Relaxed surfaces of MnGa (P4/mmm)

Miller indices refer to the conventional cell with roughly a = 2.8 Å, c = 3.6 Å. A slab's termination, or an adsorbate's site, needn't be the most stable one. Unless it was free, the lattice is the bulk crystal's, which may come from another functional.

A (101) slab (8 Ga and 8 Mn atoms), relaxed in RPBE:
16
Lattice="2.817 0 0 0 9.1653 0 0 0 20.9457" pbc="T T F"
Ga 1.408 0.572 6.926
Ga 1.408 5.155 6.926
Mn 0 2.854 7.146
Mn 0 7.436 7.146
Ga 1.408 3.467 9.335
Ga 1.408 8.05 9.335
Mn 0 1.151 9.387
Mn 0 5.734 9.387
Ga 1.408 1.623 11.611
Mn 0 3.939 11.559
Ga 1.408 6.205 11.611
Mn 0 8.522 11.559
Mn 0 2.237 13.799
Mn 0 6.819 13.799
Ga 1.408 4.518 14.02
Ga 1.408 9.101 14.02

A (101) slab with H added as an adsorbate (24 Ga, 1 H and 24 Mn atoms, net moment 0.1 μB), relaxed in RPBE with the first 24 atoms held:
49
Lattice="8.4509 0 0 0 9.1653 0 0 0 20.9457" pbc="T T F"
Ga 1.408 0.572 5.676
Ga 4.225 0.572 5.676
Ga 7.042 0.572 5.676
Ga 1.408 5.155 5.676
Ga 4.225 5.155 5.676
Ga 7.042 5.155 5.676
Mn 0 2.854 5.896
Mn 2.817 2.854 5.896
Mn 5.634 2.854 5.896
Mn 0 7.436 5.896
Mn 2.817 7.436 5.896
Mn 5.634 7.436 5.896
Mn 0 1.151 8.137
Mn 2.817 1.151 8.137
Mn 5.634 1.151 8.137
Ga 1.408 3.467 8.085
Ga 4.225 3.467 8.085
Ga 7.042 3.467 8.085
Mn 0 5.734 8.137
Mn 2.817 5.734 8.137
Mn 5.634 5.734 8.137
Ga 1.408 8.05 8.085
Ga 4.225 8.05 8.085
Ga 7.042 8.05 8.085
Ga 1.408 1.63 10.349
Mn 0.003 3.94 10.321
Mn 2.814 3.94 10.321
Mn 5.634 3.939 10.317
Ga 1.408 6.22 10.346
Mn 2.824 8.533 10.304
Mn 5.634 8.515 10.306
Mn 8.444 8.533 10.304
Ga 4.228 1.629 10.374
Ga 7.04 1.629 10.374
Ga 4.226 6.209 10.363
Ga 7.042 6.209 10.363
Mn 2.839 6.813 12.531
Mn 8.429 6.813 12.531
Mn 0.027 2.241 12.554
Mn 2.79 2.241 12.554
Mn 5.634 2.239 12.576
Mn 5.634 6.825 12.552
Ga 1.408 4.565 12.704
Ga 1.408 9.01 12.69
Ga 4.22 4.507 12.775
Ga 7.048 4.507 12.775
Ga 4.223 9.103 12.765
Ga 7.045 9.103 12.765
H 1.408 1.965 13.605

A (101) slab with N added as an adsorbate (24 Ga, 24 Mn and 1 N atoms, net moment 0.8 μB), relaxed in RPBE with the first 24 atoms held:
49
Lattice="8.4509 0 0 0 9.1653 0 0 0 20.9457" pbc="T T F"
Ga 1.408 0.572 5.676
Ga 4.225 0.572 5.676
Ga 7.042 0.572 5.676
Ga 1.408 5.155 5.676
Ga 4.225 5.155 5.676
Ga 7.042 5.155 5.676
Mn 0 2.854 5.896
Mn 2.817 2.854 5.896
Mn 5.634 2.854 5.896
Mn 0 7.436 5.896
Mn 2.817 7.436 5.896
Mn 5.634 7.436 5.896
Mn 0 1.151 8.137
Mn 2.817 1.151 8.137
Mn 5.634 1.151 8.137
Ga 1.408 3.467 8.085
Ga 4.225 3.467 8.085
Ga 7.042 3.467 8.085
Mn 0 5.734 8.137
Mn 2.817 5.734 8.137
Mn 5.634 5.734 8.137
Ga 1.408 8.05 8.085
Ga 4.225 8.05 8.085
Ga 7.042 8.05 8.085
Ga 1.408 1.638 10.344
Mn 5.634 3.941 10.332
Mn 2.821 3.952 10.328
Mn 8.446 3.952 10.328
Ga 1.408 6.226 10.328
Ga 4.228 6.218 10.344
Ga 7.04 6.218 10.344
Mn 0.007 8.534 10.315
Mn 2.81 8.534 10.315
Mn 5.634 8.523 10.285
Ga 4.224 1.629 10.367
Ga 7.043 1.629 10.367
Mn 2.852 6.787 12.506
Mn 5.634 6.777 12.535
Mn 8.415 6.787 12.506
Mn 5.634 2.242 12.554
Mn 0.021 2.258 12.569
Mn 2.796 2.258 12.569
Ga 1.408 4.585 12.655
Ga 4.256 9.068 12.709
Ga 7.012 9.068 12.709
Ga 4.214 4.498 12.806
Ga 7.054 4.498 12.806
Ga 1.408 8.874 12.855
N 1.408 1.569 13.528

A (101) slab with N added as an adsorbate (24 Ga, 24 Mn and 1 N atoms, net moment 1.1 μB), relaxed in RPBE with the first 24 atoms held:
49
Lattice="8.4509 0 0 0 9.1653 0 0 0 20.9457" pbc="T T F"
Ga 1.408 0.572 5.676
Ga 4.225 0.572 5.676
Ga 7.042 0.572 5.676
Ga 1.408 5.155 5.676
Ga 4.225 5.155 5.676
Ga 7.042 5.155 5.676
Mn 0 2.854 5.896
Mn 2.817 2.854 5.896
Mn 5.634 2.854 5.896
Mn 0 7.436 5.896
Mn 2.817 7.436 5.896
Mn 5.634 7.436 5.896
Mn 0 1.151 8.137
Mn 2.817 1.151 8.137
Mn 5.634 1.151 8.137
Ga 1.408 3.467 8.085
Ga 4.225 3.467 8.085
Ga 7.042 3.467 8.085
Mn 0 5.734 8.137
Mn 2.817 5.734 8.137
Mn 5.634 5.734 8.137
Ga 1.408 8.05 8.085
Ga 4.225 8.05 8.085
Ga 7.042 8.05 8.085
Mn 5.634 3.93 10.299
Ga 1.408 6.221 10.331
Ga 4.24 6.215 10.344
Ga 7.028 6.215 10.344
Mn 2.821 8.522 10.281
Mn 5.634 8.532 10.324
Mn 8.447 8.522 10.281
Ga 1.408 1.641 10.375
Ga 4.22 1.629 10.365
Ga 7.048 1.629 10.365
Mn 2.821 3.949 10.363
Mn 8.447 3.949 10.363
Mn 5.634 2.236 12.531
Mn 2.852 6.837 12.482
Mn 8.416 6.837 12.482
Mn 0.044 2.245 12.596
Mn 2.773 2.245 12.596
Mn 5.634 6.853 12.576
Ga 1.408 9.006 12.633
Ga 4.252 4.515 12.733
Ga 7.016 4.515 12.733
Ga 4.199 9.118 12.769
Ga 7.068 9.118 12.769
Ga 1.408 4.728 12.927
N 1.408 2.865 13.615

A (101) slab (24 Ga and 24 Mn atoms), relaxed in RPBE with the first 24 atoms held:
48
Lattice="8.4509 0 0 0 9.1653 0 0 0 20.9457" pbc="T T F"
Ga 1.408 0.572 5.676
Ga 4.225 0.572 5.676
Ga 7.042 0.572 5.676
Ga 1.408 5.155 5.676
Ga 4.225 5.155 5.676
Ga 7.042 5.155 5.676
Mn 0 2.854 5.896
Mn 2.817 2.854 5.896
Mn 5.634 2.854 5.896
Mn 0 7.436 5.896
Mn 2.817 7.436 5.896
Mn 5.634 7.436 5.896
Mn 0 1.151 8.137
Mn 2.817 1.151 8.137
Mn 5.634 1.151 8.137
Ga 1.408 3.467 8.085
Ga 4.225 3.467 8.085
Ga 7.042 3.467 8.085
Mn 0 5.734 8.137
Mn 2.817 5.734 8.137
Mn 5.634 5.734 8.137
Ga 1.408 8.05 8.085
Ga 4.225 8.05 8.085
Ga 7.042 8.05 8.085
Mn 0 3.933 10.306
Mn 2.817 3.933 10.306
Mn 5.634 3.929 10.306
Mn 0.001 8.514 10.302
Mn 2.816 8.514 10.302
Mn 5.634 8.518 10.307
Ga 1.408 1.619 10.365
Ga 4.223 1.619 10.365
Ga 7.045 1.619 10.365
Ga 1.408 6.2 10.363
Ga 4.227 6.2 10.362
Ga 7.04 6.2 10.362
Mn 2.82 6.821 12.546
Mn 5.634 6.822 12.545
Mn 8.448 6.821 12.546
Mn 0.003 2.242 12.552
Mn 2.814 2.242 12.552
Mn 5.634 2.231 12.55
Ga 1.408 4.525 12.78
Ga 4.23 4.513 12.764
Ga 7.038 4.513 12.764
Ga 1.408 9.091 12.752
Ga 4.222 9.097 12.763
Ga 7.046 9.097 12.763
